Relaxed point defects in Be2CdS3 (Cmc21)

Each is one defect in a periodic cell, named by the atoms that it adds and removes. Nearby atoms may have rearranged, and its site needn't be the most stable one. Unless it was free, the lattice is the bulk crystal's, which may come from another functional.

Li in place of one Be atom (Be23Cd12LiS36, charge +1), relaxed in r2SCAN:
72
Lattice="-11.0102 0 0 -5.5051 -9.5411 0 0 0 11.8959" pbc="T T T"
Be -9.102 -4.255 0.018
Cd -5.489 -4.275 0.027
Cd -10.874 -1.297 0.017
Be -7.43 -1.132 0.029
Be -7.883 -7.192 0.138
Be -3.605 -0.985 0.062
Li -14.259 -6.927 0.252
S -7.637 -7.285 2.141
S -13.169 -4.067 2.115
S -8.935 -4.138 2.131
S -7.669 -0.908 2.122
S -3.425 -0.921 2.154
S -14.422 -7.27 2.402
S -11.039 -7.755 2.483
S -5.521 -4.556 2.526
S -11.02 -1.383 2.513
Be -9.141 -8.544 3
Cd -5.507 -8.437 2.958
Be -7.422 -5.341 2.998
Cd -11.089 -5.226 2.961
Be -9.116 -2.195 2.978
Be -1.927 -2.171 2.985
Cd -5.557 -2.049 2.954
Be -12.939 -8.536 3.061
Be -3.607 -5.327 3.069
S -8.916 -8.617 5.115
S -7.629 -5.459 5.104
S -8.877 -2.301 5.084
S -2.112 -2.226 5.094
S -13.1 -8.636 5.156
S -3.388 -5.399 5.157
S -5.52 -8.172 5.49
S -11.038 -4.988 5.48
S -5.51 -1.801 5.47
Be -14.606 -7.344 5.93
Cd -5.525 -4.301 5.906
Be -9.123 -4.215 5.937
Cd -10.977 -1.156 5.886
Be -7.409 -1.039 5.938
Cd -11.011 -7.483 5.976
Be -7.416 -7.382 5.954
Be -12.921 -4.141 5.955
Be -3.613 -0.999 5.951
S -14.377 -7.216 8.032
S -13.144 -4.014 8.048
S -7.647 -0.954 8.036
S -7.621 -7.3 8.105
S -8.925 -4.158 8.061
S -3.414 -0.904 8.083
S -5.546 -4.551 8.422
S -10.987 -1.415 8.418
S -11.042 -7.744 8.548
Cd -5.465 -8.438 8.713
Be -12.971 -8.566 8.782
Be -9.122 -8.533 8.923
Be -7.419 -5.377 8.9
Cd -11.087 -5.2 8.866
Be -3.61 -5.244 8.876
Be -9.099 -2.232 8.894
Cd -5.522 -2.062 8.878
Be -1.894 -2.119 8.917
S -13.398 -8.793 10.911
S -3.391 -5.128 10.924
S -8.805 -2.413 11.012
S -8.92 -8.616 11.072
S -7.575 -5.479 11.054
S -2.047 -2.105 11.057
S -15.481 -8.552 11.156
S -11.046 -4.966 11.408
S -5.51 -1.742 11.41
Cd -11.078 -7.448 11.879
Be -12.934 -4.05 11.868

Li in place of one Be atom (Be47Cd24LiS72, charge -1), relaxed in r2SCAN:
144
Lattice="11.0102 6.3608 5.948 -11.0102 6.3608 5.948 0 -12.7215 5.948" pbc="T T T"
S -2.148 2.255 2.138
S 2.142 2.27 2.292
S -0.005 -1.375 2.509
Cd 0.006 1.153 2.907
Cd 0.004 -5.247 2.968
Be -1.902 -2.178 2.983
Be 1.904 -2.165 2.979
Be -3.609 1 2.985
Be 3.59 1.017 3.041
S -2.124 -2.276 5.109
S 2.106 -2.257 5.114
S -3.379 0.893 5.107
S -2.121 4.09 5.112
S 3.393 0.899 5.16
S 2.102 4.113 5.162
S -0.166 -11.417 5.473
S -0.005 -5.005 5.49
S -5.509 -1.81 5.46
S 5.503 -1.796 5.474
S -0.009 1.372 5.478
S -5.482 4.484 5.492
S 5.479 4.537 5.479
Cd 0.008 -7.551 5.918
Cd -0.015 -1.125 5.904
Cd -5.5 1.988 5.925
Cd 5.508 2.037 5.923
Cd -0.024 5.233 5.933
Be -7.378 5.322 5.924
Be -1.9 -4.201 5.96
Be 1.895 -4.186 5.955
Be -3.603 -1.026 5.96
Be 3.595 -1.02 5.979
Be -1.906 2.163 5.957
Be 1.897 2.165 5.969
Be -3.606 5.343 5.958
Be 7.383 5.34 5.951
Be 3.587 5.351 5.978
S -7.612 -0.895 8.048
S -3.4 -7.28 8.083
S 3.369 -7.274 8.081
S -2.115 -4.101 8.086
S 2.101 -4.102 8.083
S -3.401 -0.926 8.083
S 3.379 -0.933 8.099
S 7.616 -0.919 8.079
S -8.903 2.262 8.083
S -2.127 2.261 8.083
S 2.113 2.258 8.093
S 8.897 2.253 8.087
S -3.391 5.445 8.084
S 3.385 5.441 8.098
S 7.622 5.436 8.076
S -7.628 5.451 8.078
S -2.124 8.624 8.078
S 2.106 8.613 8.076
S 5.488 -4.556 8.444
S -5.492 -4.549 8.413
S -0.01 -1.377 8.443
S -0.007 -7.759 8.459
S -5.5 1.81 8.455
S 5.503 1.796 8.456
S -0.009 4.986 8.464
S -5.503 8.165 8.468
S 5.492 8.164 8.461
Be -1.919 -8.542 8.931
Cd -5.515 -8.404 8.909
Cd 5.48 -8.408 8.884
Be -7.377 -5.389 8.916
Be -3.606 -5.35 8.933
Be 3.583 -5.362 8.926
Be 7.389 -5.358 8.929
Cd -0.005 -5.256 8.881
Be -1.914 -2.175 8.932
Be 1.888 -2.183 8.932
Be 9.092 -2.182 8.934
Be -9.096 -2.13 8.92
Cd -5.529 -2.052 8.906
Cd 5.509 -2.056 8.891
Be -7.408 1.02 8.927
Be -3.604 1.001 8.933
Be 3.593 1 8.937
Be 7.412 1.003 8.933
Cd -0.007 1.13 8.89
Be -1.917 4.186 8.934
Be 1.898 4.184 8.938
Cd -5.52 4.323 8.885
Cd 5.509 4.306 8.881
Be -3.605 7.373 8.933
Be 3.59 7.368 8.935
Cd -0.011 7.498 8.893
Be 1.909 -8.553 8.988
S -7.516 -5.556 10.974
S -8.876 -2.118 10.977
S 3.375 7.273 11.05
S 3.355 -5.454 11.053
S 7.517 -5.452 11.055
S -3.409 -5.45 11.058
S -2.127 -2.269 11.055
S 2.097 -2.273 11.051
S 8.87 -2.276 11.057
S -3.382 0.909 11.055
S 3.374 0.908 11.054
S 7.627 0.908 11.053
S -7.597 0.974 11.053
S -2.131 4.088 11.053
S 2.114 4.09 11.057
S -3.386 7.27 11.059
S -2.148 10.442 11.052
S 2.104 10.442 11.054
S -0.022 -4.99 11.417
S -5.511 -1.804 11.429
S 5.492 -1.804 11.417
S -0.005 1.375 11.424
S -0.009 7.73 11.42
Cd 5.499 2.04 11.839
Cd -5.555 -4.325 11.877
Cd 5.435 -4.301 11.883
Li -9.105 -4.197 11.91
Be -1.929 -4.199 11.9
Be 1.881 -4.197 11.904
Be 9.024 -4.237 11.885
Cd -0.014 -1.132 11.875
Be -7.427 -0.963 11.873
Be -3.611 -1.017 11.906
Be 3.585 -1.022 11.892
Be 7.406 -1.016 11.904
Cd -5.479 2.069 11.866
Be -1.91 2.167 11.914
Be 1.902 2.167 11.926
Cd -0.011 5.219 11.852
Be -3.603 5.349 11.907
Be 3.599 5.353 11.891
Be -1.911 8.53 11.908
Be 1.895 8.529 11.907
Cd -0.024 11.576 11.866
S -3.401 -0.923 14.03
S 3.384 -0.945 13.999
S -2.132 2.255 14.03
S 2.126 2.263 14.033
S -0.005 -1.372 14.397
S -0.018 4.981 14.372
Be -1.911 -2.171 14.883
Be 1.896 -2.179 14.877
Cd 0.011 1.155 14.882
